Relaxed structures: Fm-3m NaCl(110) on P63/mmc LiO(11-20)

2 cells of NaCl(110) on 1 of LiO(11-20), with [001] along [1-100]; the film is strained by −3.3% and −3.7% in the plane and +3.1% along its normal. The learned potential PET-MAD placed the film on the substrate, for up to three pairs of terminations. DFT then relaxed up to 6 Å on each side of the interface, with the rest of the substrate held and the rest of the film rigid, and the same atoms of each slab alone.

The interface (20 Cl, 44 Li, 20 Na and 44 O atoms), relaxed in r2SCAN+rVV10:
128
Lattice="5.3701 0 0 0 7.5624 0 0 0 50.4" pbc="T T F"
O 1.577 1.129 7.404
Li 3.24 1.89 7.353
O 1.579 2.653 7.398
O 3.803 4.911 7.4
Li 2.137 5.669 7.353
O 3.799 6.433 7.395
Li 5.37 0.001 7.561
Li 0.002 3.781 7.563
O 4.364 1.132 8.839
O 4.367 2.649 8.84
O 1.013 4.912 8.837
O 1.008 6.43 8.838
Li 2.681 0.004 8.869
Li 0.817 1.892 8.942
Li 2.687 3.78 8.871
Li 4.557 5.673 8.94
Li 3.542 1.89 10.441
Li 1.828 5.672 10.441
Li 5.367 0.002 10.504
O 1.757 1.125 10.459
O 1.758 2.655 10.458
Li 5.37 3.781 10.504
O 3.617 4.906 10.458
O 3.615 6.437 10.458
Li 2.685 0 11.988
O 4.475 1.121 11.988
Li 0.895 1.891 11.988
O 4.475 2.66 11.988
Li 2.685 3.781 11.988
O 0.895 4.902 11.988
Li 4.475 5.672 11.988
O 0.895 6.441 11.988
Li 0 0 13.538
O 1.79 1.121 13.538
Li 3.58 1.891 13.538
O 1.79 2.66 13.538
Li 0 3.781 13.538
O 3.58 4.902 13.538
Li 1.79 5.672 13.538
O 3.58 6.441 13.538
Li 2.685 0 15.088
O 4.475 1.121 15.088
Li 0.895 1.891 15.088
O 4.475 2.66 15.088
Li 2.685 3.781 15.088
O 0.895 4.902 15.088
Li 4.475 5.672 15.088
O 0.895 6.441 15.088
Li 0 0 16.638
O 1.79 1.121 16.638
Li 3.58 1.891 16.638
O 1.79 2.66 16.638
Li 0 3.781 16.638
O 3.58 4.902 16.638
Li 1.79 5.672 16.638
O 3.58 6.441 16.638
Li 2.685 0 18.189
O 4.475 1.121 18.189
Li 0.895 1.891 18.189
O 4.475 2.66 18.189
Li 2.685 3.781 18.189
O 0.895 4.902 18.189
Li 4.475 5.672 18.189
O 0.895 6.441 18.189
Li 0 0.001 19.733
O 1.789 1.128 19.725
Li 3.575 1.892 19.739
O 1.789 2.656 19.723
Li 0 3.783 19.733
O 3.581 4.909 19.725
Li 1.795 5.673 19.739
O 3.58 6.438 19.723
Li 2.683 0.003 21.312
O 4.474 1.13 21.304
Li 0.902 1.895 21.282
O 4.474 2.658 21.303
Li 2.686 3.784 21.313
O 0.896 4.912 21.304
Li 4.468 5.676 21.282
O 0.896 6.439 21.303
Li 3.482 1.893 22.736
Li 1.888 5.675 22.737
Li 0.001 0.004 22.799
O 1.774 1.131 22.796
O 1.774 2.663 22.791
Li 5.368 3.785 22.799
O 3.596 4.912 22.796
O 3.595 6.445 22.791
Cl 4.772 1.911 24.777
Cl 0.598 5.692 24.777
Na 2.074 1.914 24.947
Na 3.296 5.695 24.947
Na 0.001 0.024 26.857
Cl 2.686 0.024 26.922
Na 0.001 3.805 26.857
Cl 2.686 3.805 26.922
Cl 0.03 1.915 28.876
Na 2.719 1.915 28.914
Na 2.654 5.697 28.915
Cl 5.342 5.697 28.876
Na 0.001 0.025 30.926
Cl 2.686 0.025 30.926
Na 0.001 3.806 30.926
Cl 2.686 3.806 30.926
Cl 0.001 1.916 32.949
Na 2.686 1.916 32.949
Cl 0.001 5.697 32.949
Na 2.686 5.697 32.949
Na 0.001 0.025 34.973
Cl 2.686 0.025 34.973
Na 0.001 3.806 34.973
Cl 2.686 3.806 34.973
Cl 0.001 1.916 36.996
Na 2.686 1.916 36.996
Cl 0.001 5.697 36.996
Na 2.686 5.697 36.996
Na 0.001 0.026 38.984
Cl 2.686 0.024 39.04
Na 0.001 3.807 38.984
Cl 2.686 3.806 39.04
Cl 0.001 1.916 41.002
Cl 0.001 5.697 41.002
Na 2.686 1.918 41.112
Na 2.686 5.699 41.112
Na 5.369 0.022 42.893
Na 5.369 3.804 42.893
Cl 2.686 0.025 43.106
Cl 2.686 3.807 43.106

The strained slab of Fm-3m NaCl(110) alone (20 Cl and 20 Na atoms), relaxed in r2SCAN+rVV10:
40
Lattice="5.3701 0 0 0 7.5624 0 0 0 32" pbc="T T F"
Cl 0.003 1.921 6.855
Cl 0.003 5.702 6.855
Na 2.686 1.92 7.066
Na 2.686 5.702 7.066
Na 0.003 0.032 8.849
Na 0.003 3.813 8.849
Cl 2.687 0.032 8.959
Cl 2.687 3.813 8.959
Cl 0.003 1.921 10.923
Cl 0.003 5.702 10.923
Na 2.689 1.924 10.974
Na 2.689 5.705 10.974
Na 0.004 0.032 12.964
Cl 2.689 0.032 12.964
Na 0.004 3.813 12.964
Cl 2.689 3.813 12.964
Cl 0.004 1.923 14.988
Na 2.689 1.923 14.988
Cl 0.004 5.704 14.988
Na 2.689 5.704 14.988
Na 0.004 0.032 17.011
Cl 2.689 0.032 17.011
Na 0.004 3.813 17.011
Cl 2.689 3.813 17.011
Cl 0.004 1.923 19.035
Na 2.689 1.923 19.035
Cl 0.004 5.704 19.035
Na 2.689 5.704 19.035
Na 0.004 0.033 21.023
Na 0.004 3.814 21.023
Cl 2.689 0.031 21.078
Cl 2.689 3.812 21.078
Cl 0.004 1.922 23.04
Cl 0.004 5.704 23.04
Na 2.689 1.925 23.151
Na 2.689 5.706 23.151
Na 0.002 0.029 24.931
Na 0.002 3.81 24.931
Cl 2.689 0.032 25.145
Cl 2.689 3.813 25.145
